Relaxed point defects in Ga2ThI6 (P21/c)

Each is one defect in a periodic cell, named by the atoms that it adds and removes. Nearby atoms may have rearranged, and its site needn't be the most stable one. Unless it was free, the lattice is the bulk crystal's, which may come from another functional.

Te in place of one I atom (Ga12I35TeTh6, charge -1), relaxed in r2SCAN+rVV10:
54
Lattice="7.7115 -8.272 0.0899 7.024 0 -11.2317 8.399 8.272 11.4116" pbc="T T T"
Ga 10.569 -0.759 -9.023
I 12.362 -3.861 -8.397
I 5.908 0.289 -8.347
Ga 15.373 -5.376 -8.03
I 8.679 -2.574 -6.204
I 9.943 1.455 -6.245
I 16.39 -2.611 -6.147
Th 11.298 -4.155 -5.579
Th 11.238 4.119 -5.518
I 13.814 -5.736 -4.805
I 4.859 -1.524 -4.813
I 12.627 -1.526 -4.708
Ga 14.973 -3.188 -3.286
Ga 7.297 -3.113 -3.346
I 8.741 -0.276 -2.767
I 10.186 -4.367 -2.7
I 16.442 -0.303 -2.695
I 10.229 3.852 -2.64
Ga 11.687 0.986 -2.14
Ga 3.767 1.135 -1.847
I 6.3 -5.646 -0.78
I 14.076 2.618 -0.653
I 6.43 2.66 -0.678
I 5.144 -1.555 -0.582
I 12.831 -1.58 -0.496
I 20.517 -1.567 -0.409
Th 7.724 -8.234 0.109
Th 7.695 0.007 0.098
Th 15.411 -0.012 0.167
I 10.312 1.543 0.772
I 17.981 1.57 0.84
Te 10.174 -6.661 0.893
I 9.065 -2.609 0.883
I 16.741 -2.636 0.996
I 16.743 5.656 1.022
Ga 11.421 -1.043 2.406
Ga 19.147 -1.002 2.47
I 12.954 -3.869 2.939
I 12.909 4.414 2.909
I 6.718 0.28 2.974
I 14.395 0.298 3.037
Ga 8.16 3.084 3.478
Ga 15.894 3.176 3.579
I 10.571 1.498 4.993
I 18.25 1.525 5.039
I 9.324 5.715 5.121
Th 11.908 4.142 5.799
I 6.81 2.566 6.39
I 14.493 2.568 6.458
I 13.262 -1.507 6.593
Ga 7.959 5.191 8.011
I 17.151 -0.282 8.637
I 10.858 3.855 8.665
Ga 12.394 0.977 9.202

Te in place of one I atom (Ga12I35TeTh6, charge +1), relaxed in r2SCAN+rVV10:
54
Lattice="7.7115 -8.272 0.0899 7.024 0 -11.2317 8.399 8.272 11.4116" pbc="T T T"
I 8.982 -2.238 -10.049
I 12.234 -3.929 -8.382
I 6.012 0.264 -8.33
Ga 15.149 -5.169 -7.684
I 9.802 1.509 -6.312
I 8.59 -2.594 -6.141
I 16.359 -2.574 -6.079
Th 11.225 -4.12 -5.544
Th 11.187 4.09 -5.483
I 4.748 -1.557 -4.923
I 13.782 -5.705 -4.827
I 12.596 -1.516 -4.707
Ga 7.217 -3.133 -3.489
Ga 14.974 -3.151 -3.219
I 8.749 -0.251 -2.752
I 10.106 -4.242 -2.647
I 16.532 -0.345 -2.623
I 10.216 3.812 -2.601
Ga 11.424 -6.946 -2.209
Ga 11.795 0.998 -2.111
I 5.161 -1.487 -0.954
I 6.443 -5.585 -0.696
I 6.431 2.716 -0.701
I 14.155 2.572 -0.599
I 12.873 -1.585 -0.449
I 13.008 6.618 -0.396
Th 7.749 -8.158 0.133
Th 7.769 0.125 0.055
Th 15.482 -0.065 0.242
Te 10.323 -6.393 0.618
I 10.331 1.559 0.838
I 18.055 1.514 0.939
I 8.943 -2.489 1.029
Ga 3.788 -0.302 0.996
I 16.827 -2.685 1.053
Ga 11.531 -1.028 2.445
Ga 19.227 -1.112 2.534
I 5.805 0.035 2.672
I 12.985 -3.849 2.99
I 12.956 4.301 2.957
I 14.424 0.209 3.115
Ga 8.108 3.095 3.611
Ga 15.911 2.955 3.73
I 10.526 1.412 5.024
I 9.253 5.536 5.076
I 18.276 1.469 5.193
Th 11.885 4.032 5.806
I 6.728 2.441 6.38
I 14.476 2.487 6.525
I 13.279 -1.584 6.667
Ga 7.877 5.033 8.027
I 9.47 7.848 8.624
I 10.908 3.801 8.716
Ga 12.334 0.969 9.284

Te in place of one I atom (Ga12I35TeTh6, charge +3), loosely relaxed in r2SCAN+rVV10:
54
Lattice="7.7115 -8.272 0.0899 7.024 0 -11.2317 8.399 8.272 11.4116" pbc="T T T"
Ga 10.752 -1.303 -9.214
I 6.02 0.207 -8.388
I 13.097 -4.019 -8.224
I 9.074 2.436 -7.057
I 8.722 -2.729 -6.325
Th 11.273 -4.264 -5.422
Th 18.834 -3.955 -5.382
I 13.391 2.438 -4.922
I 4.991 -1.499 -4.824
I 12.519 -1.581 -4.717
I 13.739 -5.826 -4.561
Ga 7.245 -3.204 -3.299
Ga 14.711 -3.335 -3.047
I 8.925 -0.438 -2.652
I 10.016 3.839 -2.721
I 10.171 -4.623 -2.633
I 16.324 -0.279 -2.544
Ga 3.929 0.735 -2.368
Ga 11.65 1.241 -2.097
I 12.821 -1.667 -0.755
I 6.438 -5.734 -0.735
I 6.341 2.635 -0.693
I 5.45 -1.8 -0.556
I 14.074 2.691 -0.568
I 12.79 6.634 -0.489
Th 7.777 0.124 0.126
Th 15.404 8.14 0.187
Th 15.419 0.11 0.273
I 2.706 1.223 0.581
I 10.272 1.726 0.778
I 18.008 1.559 0.916
I 16.737 5.492 0.982
Te 9.492 -2.684 1.076
I 16.576 -2.52 1.144
Ga 11.907 -1.896 1.679
Ga 19.351 -1.034 2.513
I 13.252 0.073 2.771
I 13.067 -3.914 2.905
I 6.664 0.264 2.947
I 12.932 4.357 2.984
Ga 8.61 -3.647 3.324
Ga 8.467 3.05 3.534
Ga 15.832 3.134 3.716
I 18.367 1.482 4.978
I 9.263 -2.027 5.246
I 10.417 1.6 5.208
I 9.295 5.643 5.162
Th 11.929 4.198 5.872
I 14.46 2.503 6.46
I 13.173 -1.456 6.61
Ga 8.114 5.06 8.092
I 17.082 -0.39 8.589
I 10.971 3.918 8.765
Ga 12.408 1.019 9.31

Te in place of one I atom (Ga12I35TeTh6, atomic moments summing to 0.6 μB), loosely relaxed in r2SCAN+rVV10:
54
Lattice="7.7115 -8.272 0.0899 7.024 0 -11.2317 8.399 8.272 11.4116" pbc="T T T"
Th 7.028 -0.001 -11.207
Ga 10.6 -0.87 -8.922
I 12.356 -3.873 -8.451
I 5.939 0.272 -8.355
Ga 15.267 -5.228 -7.833
I 8.722 -2.636 -6.205
I 16.392 -2.57 -6.171
I 9.962 1.486 -6.223
Th 11.329 -4.214 -5.613
I 13.9 -5.732 -4.903
I 4.968 -1.589 -4.799
I 12.586 -1.556 -4.75
Ga 7.3 -3.213 -3.378
Ga 14.977 -3.132 -3.318
I 8.718 -0.302 -2.791
I 10.321 -4.529 -2.668
I 16.431 -0.294 -2.708
I 10.205 3.886 -2.653
Ga 11.657 1.022 -2.141
Ga 3.608 1.276 -1.365
I 6.347 -5.686 -0.828
I 6.229 2.615 -0.82
I 14.067 2.618 -0.661
I 4.992 -1.412 -0.64
I 12.811 -1.56 -0.523
I 20.547 -1.575 -0.424
Th 7.659 -0.001 0.054
Th 15.398 -0.006 0.157
I 10.219 1.582 0.727
I 8.98 -2.619 0.828
I 17.982 1.553 0.834
I 16.726 -2.631 0.987
I 16.744 5.631 1.029
Te 10.148 -6.621 1.103
Ga 11.419 -1.026 2.349
Ga 19.151 -1.024 2.449
I 12.938 -3.839 2.92
I 6.665 0.343 2.92
I 12.929 4.4 2.898
I 14.346 0.28 3.015
Ga 8.174 3.139 3.487
Ga 15.888 3.123 3.549
I 10.557 1.498 4.963
I 18.285 1.479 5.034
I 9.394 5.746 5.127
Th 4.229 4.153 5.713
Th 11.943 4.109 5.781
I 14.519 2.519 6.439
I 6.839 2.632 6.41
I 13.29 -1.491 6.603
Ga 8.014 5.205 7.961
I 10.877 3.836 8.641
I 9.761 8.017 8.649
Ga 12.35 0.964 9.188

Te in place of one I atom (Ga12I35TeTh6, charge +2, atomic moments summing to 0.6 μB), loosely relaxed in r2SCAN+rVV10:
54
Lattice="7.7115 -8.272 0.0899 7.024 0 -11.2317 8.399 8.272 11.4116" pbc="T T T"
Ga 10.739 -1.35 -9.168
I 6.03 0.185 -8.393
I 12.974 -4.06 -8.175
I 16.723 -5.816 -6.985
I 8.736 -2.71 -6.263
Th 11.272 -4.258 -5.388
I 13.481 2.503 -4.945
I 4.941 -1.516 -4.805
I 12.535 -1.584 -4.651
I 13.728 -5.799 -4.465
Ga 7.216 -3.246 -3.314
Ga 14.71 -3.241 -2.9
I 10 3.688 -2.796
I 10.159 -4.632 -2.599
I 8.881 -0.504 -2.647
I 16.453 -0.308 -2.625
Ga 3.992 0.771 -2.325
Ga 11.758 1.074 -2.144
I 6.468 -5.728 -0.717
I 14.093 2.615 -0.657
I 5.335 -1.824 -0.582
I 12.879 -1.609 -0.586
I 6.417 2.588 -0.556
I 12.818 6.646 -0.527
Th 7.737 -0.023 0.148
Th 15.491 0.043 0.233
Th 15.435 8.138 0.183
I 2.731 1.206 0.617
I 10.387 1.447 0.854
I 18.052 1.573 0.9
Te 9.365 -2.807 0.971
I 16.713 -2.617 1.031
I 16.74 5.466 0.957
Ga 11.55 -1.225 1.891
Ga 19.31 -1.032 2.462
I 13.97 0.284 2.938
I 12.974 4.392 2.938
I 12.949 -3.666 2.95
I 6.652 0.159 2.972
Ga 8.535 -3.634 3.24
Ga 8.213 3.147 3.541
Ga 15.781 3.053 3.685
I 18.373 1.481 4.998
I 10.436 1.606 5.005
I 9.251 5.68 5.111
I 9.235 -2.033 5.171
Th 11.815 -3.938 5.782
Th 11.884 4.187 5.799
I 14.418 2.508 6.478
I 13.146 -1.432 6.627
Ga 8.03 5.094 8.047
I 17.14 -0.387 8.594
I 10.876 3.855 8.679
Ga 12.413 1.028 9.27
